Relaxed point defects in NbCu3Te4 (I-42m)

Each is one defect in a periodic cell, named by the atoms that it adds and removes. Nearby atoms may have rearranged, and its site needn't be the most stable one. Unless it was free, the lattice is the bulk crystal's, which may come from another functional.

One Cu vacancy (Cu17Nb6Te24), relaxed in r2SCAN:
47
Lattice="3.0091 -9.0274 -5.966 3.0091 9.0274 -5.966 12.0366 24.0731 0" pbc="T T T"
Te 10.559 10.571 -10.49
Te 16.547 22.563 -10.406
Cu 6.015 3.019 -8.955
Cu 9.022 6.034 -9.024
Cu 9.068 12.05 -9.009
Cu 12.059 15.067 -8.984
Cu 15.067 18.073 -8.992
Cu 15.063 24.117 -8.963
Te 10.562 7.531 -7.577
Te 7.514 10.566 -7.566
Te 4.567 -4.543 -7.528
Te 4.516 1.535 -7.489
Te 7.503 4.578 -7.537
Te 4.556 7.527 -7.523
Te 10.591 13.524 -7.54
Te 13.539 16.595 -7.524
Te 10.593 19.538 -7.535
Te 13.516 22.624 -7.538
Cu 6.039 6.047 -6.001
Nb 9.046 9.05 -6.02
Cu 6.03 12.013 -6.008
Cu 12.067 12.071 -5.994
Nb 9.055 15.052 -5.996
Cu 12.07 18.084 -5.995
Nb 15.049 21.07 -6.016
Cu 12.02 24.101 -6.032
Nb 15.047 27.116 -5.994
Te 4.517 -1.497 -4.52
Te 4.57 4.571 -4.474
Te 7.524 7.522 -4.476
Te 10.575 10.576 -4.483
Te 7.498 13.51 -4.488
Te 10.587 16.606 -4.476
Te 13.527 19.55 -4.451
Te 10.585 22.627 -4.471
Te 13.507 25.556 -4.488
Te 4.553 10.566 -4.441
Cu 3.023 -0.003 -3.062
Cu 9.041 18.106 -3.059
Cu 3.049 6.031 -2.994
Cu 6.034 9.018 -2.989
Cu 9.041 12.057 -3.027
Cu 12.052 21.093 -3.013
Te 10.509 19.621 -1.573
Te 4.539 7.529 -1.527
Nb 6.049 12.07 -0.056
Nb 0.014 0.018 -0.018
